Relaxed crystal structures

HfTiN2 (P4/nmm), relaxed in r2SCAN:
{"group": "P4/nmm", "origin": 2, "cell": {"a": 3.116, "c": 8.817}, "sites": [["Hf", "2c", 0.25, 0.25, 0.138], ["Ti", "2c", 0.25, 0.25, 0.6117], ["N", "2c", 0.25, 0.25, 0.3797], ["N", "2c", 0.25, 0.25, 0.8725]]}

ScHfC2 (P4/nmm), relaxed in r2SCAN:
{"group": "P4/nmm", "origin": 2, "cell": {"a": 3.292, "c": 9.309}, "sites": [["Hf", "2c", 0.25, 0.25, 0.1267], ["Sc", "2c", 0.25, 0.25, 0.6235], ["C", "2c", 0.25, 0.25, 0.3698], ["C", "2c", 0.25, 0.25, 0.878]]}

HfVCN (P4/nmm), relaxed in r2SCAN:
{"group": "P4/nmm", "origin": 2, "cell": {"a": 3.076, "c": 8.956}, "sites": [["Hf", "2c", 0.25, 0.25, 0.1443], ["V", "2c", 0.25, 0.25, 0.6048], ["C", "2c", 0.25, 0.25, 0.3855], ["N", "2c", 0.25, 0.25, 0.8778]]}

HfVN (P4/nmm), relaxed in r2SCAN:
{"group": "P4/nmm", "origin": 2, "cell": {"a": 3.189, "c": 7.308}, "sites": [["Hf", "2c", 0.25, 0.25, 0.163], ["V", "2c", 0.25, 0.25, 0.5716], ["N", "2c", 0.25, 0.25, 0.8554]]}

CrHfN (P4/nmm), no spin, relaxed in r2SCAN:
{"group": "P4/nmm", "origin": 2, "cell": {"a": 3.102, "c": 7.372}, "sites": [["Hf", "2c", 0.25, 0.25, 0.1707], ["Cr", "2c", 0.25, 0.25, 0.5752], ["N", "2c", 0.25, 0.25, 0.8582]]}

HfVC (P4/nmm), relaxed in r2SCAN:
{"group": "P4/nmm", "origin": 2, "cell": {"a": 3.261, "c": 7.517}, "sites": [["Hf", "2c", 0.25, 0.25, 0.1493], ["V", "2c", 0.25, 0.25, 0.5809], ["C", "2c", 0.25, 0.25, 0.8461]]}

HfCrC (P4/nmm), relaxed in r2SCAN:
{"group": "P4/nmm", "origin": 2, "cell": {"a": 3.235, "c": 7.479}, "sites": [["Hf", "2c", 0.25, 0.25, 0.151], ["Cr", "2c", 0.25, 0.25, 0.5758], ["C", "2c", 0.25, 0.25, 0.8478]]}

HfV2N (P4/nmm), relaxed in r2SCAN:
{"group": "P4/nmm", "origin": 2, "cell": {"a": 3.15, "c": 10.474}, "sites": [["Hf", "2c", 0.25, 0.25, 0.1157], ["V", "2c", 0.25, 0.25, 0.6973], ["V", "2c", 0.25, 0.25, 0.4308], ["N", "2c", 0.25, 0.25, 0.9008]]}

HfVMoN (P4/nmm), relaxed in r2SCAN:
{"group": "P4/nmm", "origin": 2, "cell": {"a": 3.163, "c": 10.675}, "sites": [["Hf", "2c", 0.25, 0.25, 0.1115], ["V", "2c", 0.25, 0.25, 0.7048], ["Mo", "2c", 0.25, 0.25, 0.4243], ["N", "2c", 0.25, 0.25, 0.9023]]}

HfTiMoN (P4/nmm), relaxed in r2SCAN:
{"group": "P4/nmm", "origin": 2, "cell": {"a": 3.199, "c": 10.934}, "sites": [["Hf", "2c", 0.25, 0.25, 0.1015], ["Ti", "2c", 0.25, 0.25, 0.7069], ["Mo", "2c", 0.25, 0.25, 0.4298], ["N", "2c", 0.25, 0.25, 0.8988]]}

HfMo2N (P4/nmm), relaxed in r2SCAN:
{"group": "P4/nmm", "origin": 2, "cell": {"a": 3.165, "c": 10.995}, "sites": [["Hf", "2c", 0.25, 0.25, 0.1138], ["Mo", "2c", 0.25, 0.25, 0.7047], ["Mo", "2c", 0.25, 0.25, 0.4229], ["N", "2c", 0.25, 0.25, 0.9084]]}
